Relaxed structures: Ta5B2Si

In Ta5B2Si, one Si atom in 4 was replaced by Ge, In or Sn. All runs used one cell of 32 atoms, in which the atoms and the lattice relaxed.

Ta5B2Si (Fmmm), relaxed in r2SCAN:
{"group": "Fmmm", "cell": {"a": 8.787, "b": 8.791, "c": 11.554}, "sites": [["B", "8g", 0.1174, 0, 0.5], ["B", "8h", 0, 0.1175, 0], ["Si", "8f", 0.25, 0.25, 0.25], ["Ta", "8e", 0.25, 0.25, 0], ["Ta", "16m", 0, 0.1674, 0.3611], ["Ta", "16n", 0.1675, 0, 0.1389]]}

Ta5B2Si (Fmmm), relaxed in PBEsol:
{"group": "Fmmm", "cell": {"a": 8.75, "b": 8.752, "c": 11.508}, "sites": [["B", "8g", 0.1175, 0, 0.5], ["B", "8h", 0, 0.1175, 0], ["Si", "8f", 0.25, 0.25, 0.25], ["Ta", "8e", 0.25, 0.25, 0], ["Ta", "16m", 0, 0.1674, 0.3612], ["Ta", "16n", 0.1675, 0, 0.1388]]}

Ta5B2Si (Fmmm), relaxed in r2SCAN+D3(BJ)-ATM+SOC:
{"group": "Fmmm", "cell": {"a": 8.764, "b": 8.766, "c": 11.522}, "sites": [["B", "8g", 0.1174, 0, 0.5], ["B", "8h", 0, 0.1175, 0], ["Si", "8f", 0.25, 0.25, 0.25], ["Ta", "8e", 0.25, 0.25, 0], ["Ta", "16m", 0, 0.1674, 0.361], ["Ta", "16n", 0.1675, 0, 0.1391]]}

Ta5B2Si (Fmmm), relaxed in HSE06:
{"group": "Fmmm", "cell": {"a": 8.777, "b": 8.782, "c": 11.55}, "sites": [["B", "8g", 0.1174, 0, 0.5], ["B", "8h", 0, 0.1174, 0], ["Si", "8f", 0.25, 0.25, 0.25], ["Ta", "8e", 0.25, 0.25, 0], ["Ta", "16m", 0, 0.1674, 0.3611], ["Ta", "16n", 0.1675, 0, 0.139]]}

Ta5B2Si (Fmmm), relaxed in HSE03:
{"group": "Fmmm", "cell": {"a": 8.781, "b": 8.786, "c": 11.556}, "sites": [["B", "8g", 0.1174, 0, 0.5], ["B", "8h", 0, 0.1175, 0], ["Si", "8f", 0.25, 0.25, 0.25], ["Ta", "8e", 0.25, 0.25, 0], ["Ta", "16m", 0, 0.1674, 0.3612], ["Ta", "16n", 0.1675, 0, 0.1389]]}

Ge substituting for Si in Ta5B2Si (Fmmm), 1 in 4, relaxed in r2SCAN:
{"group": "C222", "cell": {"a": 8.803, "b": 11.567, "c": 8.799}, "sites": [["B", "4k", 0.25, 0.25, 0.1323], ["B", "4k", 0.25, 0.25, 0.3682], ["B", "8l", 0.132, 0.2498, 0.7498], ["Ge", "2a", 0, 0, 0], ["Si", "2b", 0, 0.5, 0], ["Si", "2c", 0, 0.5, 0.5], ["Si", "2d", 0, 0, 0.5], ["Ta", "4g", 0, 0.2499, 0], ["Ta", "4h", 0, 0.2504, 0.5], ["Ta", "8l", 0.0827, 0.3889, 0.25], ["Ta", "8l", 0.0832, 0.1119, 0.2525], ["Ta", "8l", 0.2477, 0.3881, 0.9171], ["Ta", "8l", 0.2499, 0.111, 0.5828]]}

Ge substituting for Si in Ta5B2Si (Fmmm), 1 in 4, relaxed in PBEsol:
{"group": "C222", "cell": {"a": 8.764, "b": 11.52, "c": 8.761}, "sites": [["B", "4k", 0.25, 0.25, 0.1322], ["B", "4k", 0.25, 0.25, 0.3683], ["B", "8l", 0.1319, 0.2498, 0.7498], ["Ge", "2a", 0, 0, 0], ["Si", "2b", 0, 0.5, 0], ["Si", "2c", 0, 0.5, 0.5], ["Si", "2d", 0, 0, 0.5], ["Ta", "4g", 0, 0.2499, 0], ["Ta", "4h", 0, 0.2504, 0.5], ["Ta", "8l", 0.0828, 0.3887, 0.25], ["Ta", "8l", 0.0833, 0.112, 0.2524], ["Ta", "8l", 0.2478, 0.3879, 0.917], ["Ta", "8l", 0.2499, 0.1111, 0.5829]]}

Ge substituting for Si in Ta5B2Si (Fmmm), 1 in 4, relaxed in r2SCAN+D3(BJ)-ATM+SOC:
{"group": "C222", "cell": {"a": 8.778, "b": 11.534, "c": 8.776}, "sites": [["B", "4k", 0.25, 0.25, 0.1323], ["B", "4k", 0.25, 0.25, 0.3682], ["B", "8l", 0.132, 0.2498, 0.7498], ["Ge", "2a", 0, 0, 0], ["Si", "2b", 0, 0.5, 0], ["Si", "2c", 0, 0.5, 0.5], ["Si", "2d", 0, 0, 0.5], ["Ta", "4g", 0, 0.2499, 0], ["Ta", "4h", 0, 0.2504, 0.5], ["Ta", "8l", 0.0827, 0.389, 0.25], ["Ta", "8l", 0.0832, 0.1117, 0.2525], ["Ta", "8l", 0.2477, 0.3882, 0.9171], ["Ta", "8l", 0.2499, 0.1108, 0.5829]]}

Ge substituting for Si in Ta5B2Si (Fmmm), 1 in 4, relaxed in HSE06:
{"group": "C222", "cell": {"a": 8.794, "b": 11.563, "c": 8.789}, "sites": [["B", "4k", 0.25, 0.25, 0.1324], ["B", "4k", 0.25, 0.25, 0.3681], ["B", "8l", 0.1321, 0.2498, 0.7498], ["Ge", "2a", 0, 0, 0], ["Si", "2b", 0, 0.5, 0], ["Si", "2c", 0, 0.5, 0.5], ["Si", "2d", 0, 0, 0.5], ["Ta", "4g", 0, 0.2499, 0], ["Ta", "4h", 0, 0.2503, 0.5], ["Ta", "8l", 0.0827, 0.3889, 0.25], ["Ta", "8l", 0.0832, 0.1119, 0.2524], ["Ta", "8l", 0.2477, 0.3881, 0.9171], ["Ta", "8l", 0.2499, 0.111, 0.5828]]}

Ge substituting for Si in Ta5B2Si (Fmmm), 1 in 4, relaxed in HSE03:
{"group": "C222", "cell": {"a": 8.798, "b": 11.568, "c": 8.793}, "sites": [["B", "4k", 0.25, 0.25, 0.1323], ["B", "4k", 0.25, 0.25, 0.3681], ["B", "8l", 0.1321, 0.2498, 0.7498], ["Ge", "2a", 0, 0, 0], ["Si", "2b", 0, 0.5, 0], ["Si", "2c", 0, 0.5, 0.5], ["Si", "2d", 0, 0, 0.5], ["Ta", "4g", 0, 0.2499, 0], ["Ta", "4h", 0, 0.2504, 0.5], ["Ta", "8l", 0.0827, 0.3888, 0.25], ["Ta", "8l", 0.0832, 0.1119, 0.2524], ["Ta", "8l", 0.2477, 0.3881, 0.9171], ["Ta", "8l", 0.2499, 0.111, 0.5828]]}

In substituting for Si in Ta5B2Si (Fmmm), 1 in 4, relaxed in r2SCAN:
{"group": "C222", "cell": {"a": 8.847, "b": 11.628, "c": 8.849}, "sites": [["B", "4k", 0.25, 0.25, 0.1323], ["B", "4k", 0.25, 0.25, 0.3705], ["B", "8l", 0.1309, 0.2494, 0.7483], ["In", "2a", 0, 0, 0], ["Si", "2b", 0, 0.5, 0], ["Si", "2c", 0, 0.5, 0.5], ["Si", "2d", 0, 0, 0.5], ["Ta", "4g", 0, 0.2496, 0], ["Ta", "4h", 0, 0.2514, 0.5], ["Ta", "8l", 0.0824, 0.3885, 0.2507], ["Ta", "8l", 0.0841, 0.1142, 0.2587], ["Ta", "8l", 0.2424, 0.385, 0.9164], ["Ta", "8l", 0.2497, 0.1109, 0.5831]]}

In substituting for Si in Ta5B2Si (Fmmm), 1 in 4, relaxed in PBEsol:
{"group": "C222", "cell": {"a": 8.807, "b": 11.579, "c": 8.81}, "sites": [["B", "4k", 0.25, 0.25, 0.1321], ["B", "4k", 0.25, 0.25, 0.3708], ["B", "8l", 0.1307, 0.2494, 0.7483], ["In", "2a", 0, 0, 0], ["Si", "2b", 0, 0.5, 0], ["Si", "2c", 0, 0.5, 0.5], ["Si", "2d", 0, 0, 0.5], ["Ta", "4g", 0, 0.2494, 0], ["Ta", "4h", 0, 0.2514, 0.5], ["Ta", "8l", 0.0825, 0.3883, 0.2507], ["Ta", "8l", 0.0842, 0.1143, 0.2586], ["Ta", "8l", 0.2424, 0.3849, 0.9163], ["Ta", "8l", 0.2497, 0.111, 0.5832]]}

In substituting for Si in Ta5B2Si (Fmmm), 1 in 4, relaxed in r2SCAN+D3(BJ)-ATM+SOC:
{"group": "C222", "cell": {"a": 8.823, "b": 11.594, "c": 8.825}, "sites": [["B", "4k", 0.25, 0.25, 0.1323], ["B", "4k", 0.25, 0.25, 0.3705], ["B", "8l", 0.1309, 0.2494, 0.7484], ["In", "2a", 0, 0, 0], ["Si", "2b", 0, 0.5, 0], ["Si", "2c", 0, 0.5, 0.5], ["Si", "2d", 0, 0, 0.5], ["Ta", "4g", 0, 0.2495, 0], ["Ta", "4h", 0, 0.2514, 0.5], ["Ta", "8l", 0.0824, 0.3886, 0.2507], ["Ta", "8l", 0.0842, 0.1141, 0.2587], ["Ta", "8l", 0.2423, 0.3852, 0.9164], ["Ta", "8l", 0.2497, 0.1108, 0.5831]]}

In substituting for Si in Ta5B2Si (Fmmm), 1 in 4, relaxed in HSE06:
{"group": "C222", "cell": {"a": 8.838, "b": 11.623, "c": 8.839}, "sites": [["B", "4k", 0.25, 0.25, 0.1324], ["B", "4k", 0.25, 0.25, 0.3704], ["B", "8l", 0.1311, 0.2494, 0.7483], ["In", "2a", 0, 0, 0], ["Si", "2b", 0, 0.5, 0], ["Si", "2c", 0, 0.5, 0.5], ["Si", "2d", 0, 0, 0.5], ["Ta", "4g", 0, 0.2496, 0], ["Ta", "4h", 0, 0.2514, 0.5], ["Ta", "8l", 0.0823, 0.3884, 0.2508], ["Ta", "8l", 0.084, 0.1143, 0.2587], ["Ta", "8l", 0.2425, 0.3849, 0.9165], ["Ta", "8l", 0.2497, 0.1109, 0.5831]]}

In substituting for Si in Ta5B2Si (Fmmm), 1 in 4, relaxed in HSE03:
{"group": "C222", "cell": {"a": 8.842, "b": 11.629, "c": 8.844}, "sites": [["B", "4k", 0.25, 0.25, 0.1323], ["B", "4k", 0.25, 0.25, 0.3705], ["B", "8l", 0.131, 0.2494, 0.7483], ["In", "2a", 0, 0, 0], ["Si", "2b", 0, 0.5, 0], ["Si", "2c", 0, 0.5, 0.5], ["Si", "2d", 0, 0, 0.5], ["Ta", "4g", 0, 0.2496, 0], ["Ta", "4h", 0, 0.2514, 0.5], ["Ta", "8l", 0.0824, 0.3884, 0.2508], ["Ta", "8l", 0.0841, 0.1143, 0.2587], ["Ta", "8l", 0.2424, 0.3849, 0.9165], ["Ta", "8l", 0.2497, 0.1109, 0.5831]]}

Sn substituting for Si in Ta5B2Si (Fmmm), 1 in 4, relaxed in r2SCAN:
{"group": "C222", "cell": {"a": 8.849, "b": 11.628, "c": 8.846}, "sites": [["B", "4k", 0.25, 0.25, 0.1325], ["B", "4k", 0.25, 0.25, 0.3704], ["B", "8l", 0.131, 0.2494, 0.7484], ["Si", "2b", 0, 0.5, 0], ["Si", "2c", 0, 0.5, 0.5], ["Si", "2d", 0, 0, 0.5], ["Sn", "2a", 0, 0, 0], ["Ta", "4g", 0, 0.2498, 0], ["Ta", "4h", 0, 0.2514, 0.5], ["Ta", "8l", 0.0827, 0.3888, 0.2505], ["Ta", "8l", 0.0846, 0.1141, 0.2584], ["Ta", "8l", 0.2423, 0.3857, 0.9158], ["Ta", "8l", 0.2498, 0.1109, 0.583]]}

Sn substituting for Si in Ta5B2Si (Fmmm), 1 in 4, relaxed in PBEsol:
{"group": "C222", "cell": {"a": 8.81, "b": 11.579, "c": 8.808}, "sites": [["B", "4k", 0.25, 0.25, 0.1323], ["B", "4k", 0.25, 0.25, 0.3707], ["B", "8l", 0.1308, 0.2494, 0.7484], ["Si", "2b", 0, 0.5, 0], ["Si", "2c", 0, 0.5, 0.5], ["Si", "2d", 0, 0, 0.5], ["Sn", "2a", 0, 0, 0], ["Ta", "4g", 0, 0.2497, 0], ["Ta", "4h", 0, 0.2514, 0.5], ["Ta", "8l", 0.0828, 0.3886, 0.2505], ["Ta", "8l", 0.0847, 0.1142, 0.2583], ["Ta", "8l", 0.2424, 0.3855, 0.9157], ["Ta", "8l", 0.2498, 0.1111, 0.5831]]}

Sn substituting for Si in Ta5B2Si (Fmmm), 1 in 4, relaxed in r2SCAN+D3(BJ)-ATM+SOC:
{"group": "C222", "cell": {"a": 8.824, "b": 11.595, "c": 8.823}, "sites": [["B", "4k", 0.25, 0.25, 0.1325], ["B", "4k", 0.25, 0.25, 0.3704], ["B", "8l", 0.131, 0.2494, 0.7484], ["Si", "2b", 0, 0.5, 0], ["Si", "2c", 0, 0.5, 0.5], ["Si", "2d", 0, 0, 0.5], ["Sn", "2a", 0, 0, 0], ["Ta", "4g", 0, 0.2498, 0], ["Ta", "4h", 0, 0.2514, 0.5], ["Ta", "8l", 0.0826, 0.3889, 0.2505], ["Ta", "8l", 0.0846, 0.1139, 0.2585], ["Ta", "8l", 0.2423, 0.3858, 0.9157], ["Ta", "8l", 0.2498, 0.1108, 0.583]]}

Sn substituting for Si in Ta5B2Si (Fmmm), 1 in 4, relaxed in HSE06:
{"group": "C222", "cell": {"a": 8.839, "b": 11.623, "c": 8.835}, "sites": [["B", "4k", 0.25, 0.25, 0.1326], ["B", "4k", 0.25, 0.25, 0.3701], ["B", "8l", 0.1312, 0.2494, 0.7485], ["Si", "2b", 0, 0.5, 0], ["Si", "2c", 0, 0.5, 0.5], ["Si", "2d", 0, 0, 0.5], ["Sn", "2a", 0, 0, 0], ["Ta", "4g", 0, 0.2498, 0], ["Ta", "4h", 0, 0.2514, 0.5], ["Ta", "8l", 0.0827, 0.3888, 0.2505], ["Ta", "8l", 0.0846, 0.114, 0.2583], ["Ta", "8l", 0.2424, 0.3857, 0.9159], ["Ta", "8l", 0.2498, 0.1109, 0.5829]]}

Sn substituting for Si in Ta5B2Si (Fmmm), 1 in 4, relaxed in HSE03:
{"group": "C222", "cell": {"a": 8.843, "b": 11.629, "c": 8.84}, "sites": [["B", "4k", 0.25, 0.25, 0.1326], ["B", "4k", 0.25, 0.25, 0.3702], ["B", "8l", 0.1311, 0.2495, 0.7484], ["Si", "2b", 0, 0.5, 0], ["Si", "2c", 0, 0.5, 0.5], ["Si", "2d", 0, 0, 0.5], ["Sn", "2a", 0, 0, 0], ["Ta", "4g", 0, 0.2498, 0], ["Ta", "4h", 0, 0.2514, 0.5], ["Ta", "8l", 0.0827, 0.3887, 0.2505], ["Ta", "8l", 0.0846, 0.1141, 0.2583], ["Ta", "8l", 0.2424, 0.3857, 0.9158], ["Ta", "8l", 0.2498, 0.111, 0.583]]}
